SrTlAlSe4 (P4/nbm)

SrTlAlSe4 was modelled from SrGaAlSe4 (P4/nbm; itself a constructed crystal) by replacing Ga by Tl.

How was it computed?
The geometry is from HSE06 (VASP, 450 eV cutoff) under symmetry constraints. Single-point runs followed with LAK (VASP). Values from r2SCAN (VASP) and the machine-learned potential MACE-MPA-0 follow a separate relaxation.

Computing times, on virtual CPUs of a shared Intel Xeon server
Method | k-points | One run
HSE06 (VASP) | 2×2×3 | 8 min on 16 CPUs
r2SCAN (VASP) | 5×5×6 | 3.1 min on 8 CPUs
LAK (VASP) | 5×5×6 | 9.1 min on 2 CPUs
r2SCANh (VASP) | 3×3×3 | 3.3 min on 16 CPUs
MACE-MPA-0 | n/a | under 1 s on 1 CPU
One run is the wall time to compute the 14-atom cell from scratch, at fixed geometry with those k-points, plus any analysis of its bands, orbitals and charges, which differs between methods. Semilocal runs correct the energies, forces and stresses of HSE06 (VASP) for a coarse k-mesh, and a single run's time leaves them out.

Spin-orbit coupling is left out of the properties listed below, though the crystal holds Tl. The HSE06 k-mesh is coarse, which can put its gap about 0.05 eV off.

Where are the atoms?
Tetragonal, P4/nbm (No. 125, origin choice 1), with a = 7.870 Å, c = 6.696 Å
Al 2c (0, 1/2, 0)
Tl 2d (0, 1/2, 1/2)
Se 8m (0.171, 0.329, 0.219)
Sr 2a (0, 0, 0)

Sr has 8 Se at 3.27 Å; Al has 4 Se at 2.40 Å; Tl has 4 Se at 2.68 Å.

What is known of its stability?
At 0 K, MACE-MPA-0 finds no imaginary vibration in a supercell of 28 atoms.

What does the calculation predict?
Property | Method and value
Band gap (eV) | HSE06 gives 1.26, r2SCAN gives 0.73, LAK gives 1.03
Formation energy (eV/atom) | HSE06 gives −1.136, r2SCAN gives −1.171, MACE-MPA-0 gives −1.009
Volume per atom (Å³) | HSE06 gives 29.62, r2SCAN gives 29.75, MACE-MPA-0 gives 30.61
Bulk modulus (GPa) | MACE-MPA-0 gives 28
Harmonic-mean electron mass (m_e) | r2SCAN gives 0.190
Harmonic-mean hole mass (m_e) | r2SCAN gives 1.03

In HSE06 the gap is indirect. SG4 typically makes a semiconductor's gap 1.2 eV too narrow. SG4 in the program VASP disagrees on the band gap, giving 0.27 eV.